Relaxed structures from a DFT study of these cases:
- Fe on Ru's site in RuAl (Pm-3m)
- Fe on Al's site in RuAl (Pm-3m)

They can include metastable forms and reference structures, such as a clean host or a free molecule. Learned potentials proposed many of the starting structures, and made any amorphous part.

A periodic cell (Al108FeRu107, net moment 2.7 μB), relaxed in r2SCAN:
216
Lattice="8.9509 8.9509 8.9509 -8.9509 8.9509 -8.9509 -8.9509 -8.9509 8.9509" pbc="T T T"
Al -7.407 7.407 -7.407
Ru -8.951 5.961 -5.961
Ru -5.951 5.951 -5.951
Ru -5.961 8.951 -5.961
Al -10.44 4.47 -4.47
Al -7.462 4.47 -4.47
Al -4.475 4.475 -4.475
Al -7.466 7.466 -4.487
Al -4.47 7.462 -4.47
Al -4.47 10.44 -4.47
Ru -11.935 2.98 -2.98
Ru -8.951 2.979 -2.979
Ru -5.967 2.98 -2.98
Ru -3 3 -3
Ru -8.951 5.968 -2.984
Ru -5.97 5.97 -2.984
Ru -2.98 5.967 -2.98
Ru -5.968 8.951 -2.984
Ru -2.979 8.951 -2.979
Ru -2.98 11.935 -2.98
Al -13.438 1.484 -1.484
Al -10.446 1.488 -1.488
Al -7.456 1.488 -1.488
Al -4.464 1.484 -1.484
Al -1.544 1.544 -1.544
Al -10.443 4.475 -1.492
Al -7.459 4.475 -1.492
Al -4.48 4.48 -1.489
Al -1.484 4.464 -1.484
Al -7.463 7.463 -1.495
Al -4.475 7.459 -1.492
Al -1.488 7.456 -1.488
Al -4.475 10.443 -1.492
Al -1.488 10.446 -1.488
Al -1.484 13.438 -1.484
Ru -15.014 0 0
Ru -11.945 0 0
Ru -8.951 0 0
Ru -5.957 0 0
Ru -2.888 0 0
Fe 0 0 0
Ru 0 2.888 0
Ru -11.934 2.983 0
Ru -8.951 2.985 0
Ru -5.967 2.983 0
Ru -2.99 2.99 0
Ru -8.951 5.966 0
Ru -5.972 5.972 0
Ru -2.983 5.967 0
Ru 0 5.957 0
Ru -5.966 8.951 0
Ru -2.985 8.951 0
Ru 0 8.951 0
Ru -2.983 11.934 0
Ru 0 11.945 0
Ru 0 15.014 0
Al -13.438 -1.484 1.484
Al -10.446 -1.488 1.488
Al -7.456 -1.488 1.488
Al -4.464 -1.484 1.484
Al -1.544 -1.544 1.544
Al -13.438 1.484 1.484
Al -10.446 1.488 1.488
Al -7.456 1.488 1.488
Al -4.464 1.484 1.484
Al -1.544 1.544 1.544
Al 1.544 1.544 1.544
Al -10.443 4.475 1.492
Al -7.459 4.475 1.492
Al -4.48 4.48 1.489
Al -1.484 4.464 1.484
Al 1.484 4.464 1.484
Al -7.463 7.463 1.495
Al -4.475 7.459 1.492
Al -1.488 7.456 1.488
Al 1.488 7.456 1.488
Al -4.475 10.443 1.492
Al -1.488 10.446 1.488
Al 1.488 10.446 1.488
Al -1.484 13.438 1.484
Al 1.484 13.438 1.484
Ru 0 0 2.888
Ru -11.935 -2.98 2.98
Ru -8.951 -2.979 2.979
Ru -5.967 -2.98 2.98
Ru -3 -3 3
Ru -11.934 0 2.983
Ru -8.951 0 2.985
Ru -5.967 0 2.983
Ru -2.99 0 2.99
Ru -11.935 2.98 2.98
Ru -8.951 2.979 2.979
Ru -5.967 2.98 2.98
Ru -3 3 3
Ru 0 2.99 2.99
Ru 3 3 3
Ru -8.951 5.968 2.984
Ru -5.97 5.97 2.984
Ru -2.98 5.967 2.98
Ru 0 5.967 2.983
Ru 2.98 5.967 2.98
Ru -5.968 8.951 2.984
Ru -2.979 8.951 2.979
Ru 0 8.951 2.985
Ru 2.979 8.951 2.979
Ru -2.98 11.935 2.98
Ru 0 11.934 2.983
Ru 2.98 11.935 2.98
Al -10.44 -4.47 4.47
Al -7.462 -4.47 4.47
Al -4.475 -4.475 4.475
Al -10.443 -1.492 4.475
Al -7.459 -1.492 4.475
Al -4.48 -1.489 4.48
Al -1.484 -1.484 4.464
Al -10.443 1.492 4.475
Al -7.459 1.492 4.475
Al -4.48 1.489 4.48
Al -1.484 1.484 4.464
Al 1.484 1.484 4.464
Al -10.44 4.47 4.47
Al -7.462 4.47 4.47
Al -4.475 4.475 4.475
Al -1.489 4.48 4.48
Al 1.489 4.48 4.48
Al 4.475 4.475 4.475
Al -7.466 7.466 4.487
Al -4.47 7.462 4.47
Al -1.492 7.459 4.475
Al 1.492 7.459 4.475
Al 4.47 7.462 4.47
Al -4.47 10.44 4.47
Al -1.492 10.443 4.475
Al 1.492 10.443 4.475
Al 4.47 10.44 4.47
Ru -8.951 -5.961 5.961
Ru -5.951 -5.951 5.951
Ru -8.951 -2.984 5.968
Ru -5.97 -2.984 5.97
Ru -2.98 -2.98 5.967
Ru -8.951 0 5.966
Ru -5.972 0 5.972
Ru -2.983 0 5.967
Ru 0 0 5.957
Ru -8.951 2.984 5.968
Ru -5.97 2.984 5.97
Ru -2.98 2.98 5.967
Ru 0 2.983 5.967
Ru 2.98 2.98 5.967
Ru -8.951 5.961 5.961
Ru -5.951 5.951 5.951
Ru -2.984 5.97 5.97
Ru 0 5.972 5.972
Ru 2.984 5.97 5.97
Ru 5.951 5.951 5.951
Ru -5.961 8.951 5.961
Ru -2.984 8.951 5.968
Ru 0 8.951 5.966
Ru 2.984 8.951 5.968
Ru 5.961 8.951 5.961
Al -7.407 -7.407 7.407
Al -7.407 7.407 7.407
Al 7.407 7.407 7.407
Al -7.466 -4.487 7.466
Al -4.47 -4.47 7.462
Al -7.463 -1.495 7.463
Al -4.475 -1.492 7.459
Al -1.488 -1.488 7.456
Al -7.463 1.495 7.463
Al -4.475 1.492 7.459
Al -1.488 1.488 7.456
Al 1.488 1.488 7.456
Al -7.466 4.487 7.466
Al -4.47 4.47 7.462
Al -1.492 4.475 7.459
Al 1.492 4.475 7.459
Al 4.47 4.47 7.462
Al -4.487 7.466 7.466
Al -1.495 7.463 7.463
Al 1.495 7.463 7.463
Al 4.487 7.466 7.466
Ru -5.961 -5.961 8.951
Ru -5.968 -2.984 8.951
Ru -2.979 -2.979 8.951
Ru -5.966 0 8.951
Ru -2.985 0 8.951
Ru 0 0 8.951
Ru -5.968 2.984 8.951
Ru -2.979 2.979 8.951
Ru 0 2.985 8.951
Ru 2.979 2.979 8.951
Ru -5.961 5.961 8.951
Ru -2.984 5.968 8.951
Ru 0 5.966 8.951
Ru 2.984 5.968 8.951
Ru 5.961 5.961 8.951
Al -4.47 -4.47 10.44
Al -4.475 -1.492 10.443
Al -1.488 -1.488 10.446
Al -4.475 1.492 10.443
Al -1.488 1.488 10.446
Al 1.488 1.488 10.446
Al -4.47 4.47 10.44
Al -1.492 4.475 10.443
Al 1.492 4.475 10.443
Al 4.47 4.47 10.44
Ru -2.98 -2.98 11.935
Ru -2.983 0 11.934
Ru 0 0 11.945
Ru -2.98 2.98 11.935
Ru 0 2.983 11.934
Ru 2.98 2.98 11.935
Al -1.484 -1.484 13.438
Al -1.484 1.484 13.438
Al 1.484 1.484 13.438
Ru 0 0 15.014

A periodic cell (Al107FeRu108, net moment 2.6 μB), relaxed in r2SCAN:
216
Lattice="8.9509 8.9509 8.9509 -8.9509 8.9509 -8.9509 -8.9509 -8.9509 8.9509" pbc="T T T"
Ru -8.953 5.974 -5.965
Ru -5.965 5.974 -5.965
Ru -5.982 8.966 -5.982
Al -10.443 4.475 -4.475
Al -7.459 4.478 -4.477
Al -4.475 4.475 -4.475
Al -7.459 7.46 -4.477
Al -4.471 7.454 -4.471
Al -4.477 10.443 -4.477
Ru -11.934 2.983 -2.984
Ru -8.95 2.983 -2.984
Ru -5.968 2.983 -2.984
Ru -2.984 2.983 -2.984
Ru -8.95 5.967 -2.983
Ru -5.968 5.967 -2.983
Ru -2.984 5.967 -2.984
Ru -5.965 8.949 -2.99
Ru -2.983 8.952 -2.983
Ru -2.983 11.934 -2.983
Al -13.428 1.492 -1.49
Al -10.445 1.492 -1.49
Al -7.459 1.492 -1.491
Al -4.473 1.492 -1.49
Al -1.49 1.492 -1.49
Al -10.443 4.475 -1.492
Al -7.459 4.474 -1.491
Al -4.476 4.475 -1.492
Al -1.496 4.48 -1.496
Al -7.459 7.461 -1.494
Al -4.475 7.459 -1.492
Al -1.492 7.459 -1.492
Al -4.477 10.443 -1.494
Al -1.491 10.443 -1.491
Al -1.492 13.426 -1.492
Ru -14.933 0.015 0.015
Ru -8.953 0.001 0.001
Ru -5.965 0.001 0.001
Ru 0.015 0.015 0.015
Ru -11.941 2.986 -0.002
Ru -8.953 2.983 0.001
Ru -5.965 2.983 0.001
Ru -2.977 2.986 -0.002
Ru 0.015 2.969 0.015
Ru -8.95 5.967 0
Ru -5.968 5.967 0
Ru -2.984 5.968 0.001
Ru -0.002 5.961 -0.002
Ru 0.001 8.949 0.001
Ru -5.968 8.951 -0.002
Ru -2.984 8.951 0
Ru -2.984 11.934 0
Ru 0.001 11.937 0.001
Ru -0.002 14.925 -0.002
Al -13.428 -1.49 1.492
Al -10.445 -1.49 1.492
Al -7.459 -1.491 1.492
Al -4.473 -1.49 1.492
Al -1.49 -1.49 1.492
Al -13.42 1.492 1.492
Al -10.447 1.492 1.492
Al -7.459 1.492 1.492
Al -4.471 1.492 1.492
Al -1.498 1.492 1.492
Fe 1.492 1.492 1.492
Al -10.445 4.474 1.492
Al -7.459 4.475 1.492
Al -4.473 4.474 1.492
Al -1.49 4.474 1.492
Al 1.492 4.482 1.492
Al -7.459 7.46 1.492
Al -4.477 7.46 1.492
Al -1.49 7.457 1.492
Al 1.492 7.455 1.492
Al -4.476 10.443 1.492
Al -1.491 10.443 1.492
Al 1.492 10.443 1.492
Al -1.49 13.428 1.492
Al 1.492 13.431 1.492
Al 1.492 16.403 1.492
Ru -11.934 -2.984 2.983
Ru -8.95 -2.984 2.983
Ru -5.968 -2.984 2.983
Ru -2.984 -2.984 2.983
Ru -11.941 -0.002 2.986
Ru -8.953 0.001 2.983
Ru -5.965 0.001 2.983
Ru -2.977 -0.002 2.986
Ru 0.015 0.015 2.969
Ru -11.941 2.986 2.986
Ru -8.953 2.983 2.983
Ru -5.965 2.983 2.983
Ru -2.977 2.986 2.986
Ru 0.015 2.969 2.969
Ru 2.969 2.969 2.969
Ru -8.95 5.967 2.983
Ru -5.968 5.967 2.983
Ru -2.984 5.968 2.983
Ru -0.002 5.961 2.986
Ru 2.986 5.961 2.986
Ru 0.001 8.949 2.983
Ru 2.983 8.949 2.983
Ru -5.968 8.951 2.986
Ru -2.984 8.951 2.983
Ru -2.984 11.934 2.983
Ru 0.001 11.937 2.983
Ru 2.983 11.937 2.983
Al -10.443 -4.475 4.475
Al -7.459 -4.477 4.478
Al -4.475 -4.475 4.475
Al -10.443 -1.492 4.475
Al -7.459 -1.491 4.474
Al -4.476 -1.492 4.475
Al -1.496 -1.496 4.48
Al -10.445 1.492 4.474
Al -7.459 1.492 4.475
Al -4.473 1.492 4.474
Al -1.49 1.492 4.474
Al 1.492 1.492 4.482
Al -10.443 4.475 4.475
Al -7.459 4.474 4.474
Al -4.476 4.475 4.475
Al -1.496 4.48 4.48
Al 1.492 4.474 4.474
Al 4.48 4.48 4.48
Al -7.459 7.461 4.478
Al -4.475 7.459 4.475
Al -1.492 7.459 4.475
Al 1.492 7.457 4.474
Al 4.475 7.459 4.475
Al -4.477 10.443 4.478
Al -1.491 10.443 4.474
Al 1.492 10.443 4.475
Al 4.474 10.443 4.474
Ru -8.953 -5.965 5.974
Ru -5.965 -5.965 5.974
Ru -8.95 -2.983 5.967
Ru -5.968 -2.983 5.967
Ru -2.984 -2.984 5.967
Ru -8.95 0 5.967
Ru -5.968 0 5.967
Ru -2.984 0.001 5.968
Ru -0.002 -0.002 5.961
Ru -8.95 2.983 5.967
Ru -5.968 2.983 5.967
Ru -2.984 2.983 5.968
Ru -0.002 2.986 5.961
Ru 2.986 2.986 5.961
Ru -8.95 5.967 5.967
Ru -5.968 5.967 5.967
Ru -2.984 5.967 5.967
Ru 0.001 5.968 5.968
Ru 2.983 5.968 5.968
Ru 5.967 5.967 5.967
Ru -5.965 8.949 5.974
Ru -2.983 8.952 5.967
Ru 0 8.951 5.967
Ru 2.983 8.951 5.967
Ru 5.967 8.952 5.967
Al -7.459 -4.477 7.46
Al -4.471 -4.471 7.454
Al -7.459 -1.494 7.461
Al -4.475 -1.492 7.459
Al -1.492 -1.492 7.459
Al -7.459 1.492 7.46
Al -4.477 1.492 7.46
Al -1.49 1.492 7.457
Al 1.492 1.492 7.455
Al -7.459 4.478 7.461
Al -4.475 4.475 7.459
Al -1.492 4.475 7.459
Al 1.492 4.474 7.457
Al 4.475 4.475 7.459
Al -7.459 7.46 7.46
Al -4.471 7.454 7.454
Al -1.492 7.459 7.459
Al 1.492 7.46 7.46
Al 4.475 7.459 7.459
Al 7.454 7.454 7.454
Ru -5.965 -2.99 8.949
Ru 0.001 0.001 8.949
Ru 0.001 2.983 8.949
Ru 2.983 2.983 8.949
Ru -5.965 5.974 8.949
Ru -2.99 8.949 8.949
Ru 5.974 8.949 8.949
Ru -5.982 -5.982 8.966
Ru -2.983 -2.983 8.952
Ru -5.968 -0.002 8.951
Ru -2.984 0 8.951
Ru -5.968 2.986 8.951
Ru -2.984 2.983 8.951
Ru -2.983 5.967 8.952
Ru 0 5.967 8.951
Ru 2.983 5.967 8.951
Ru 5.967 5.967 8.952
Al -4.477 -4.477 10.443
Al -4.477 -1.494 10.443
Al -1.491 -1.491 10.443
Al -4.476 1.492 10.443
Al -1.491 1.492 10.443
Al 1.492 1.492 10.443
Al -4.477 4.478 10.443
Al -1.491 4.474 10.443
Al 1.492 4.475 10.443
Al 4.474 4.474 10.443
Ru -2.983 -2.983 11.934
Ru -2.984 0 11.934
Ru 0.001 0.001 11.937
Ru -2.984 2.983 11.934
Ru 0.001 2.983 11.937
Ru 2.983 2.983 11.937
Al -1.492 -1.492 13.426
Al -1.49 1.492 13.428
Al 1.492 1.492 13.431
Ru -0.002 -0.002 14.925
Al 1.492 1.492 16.403
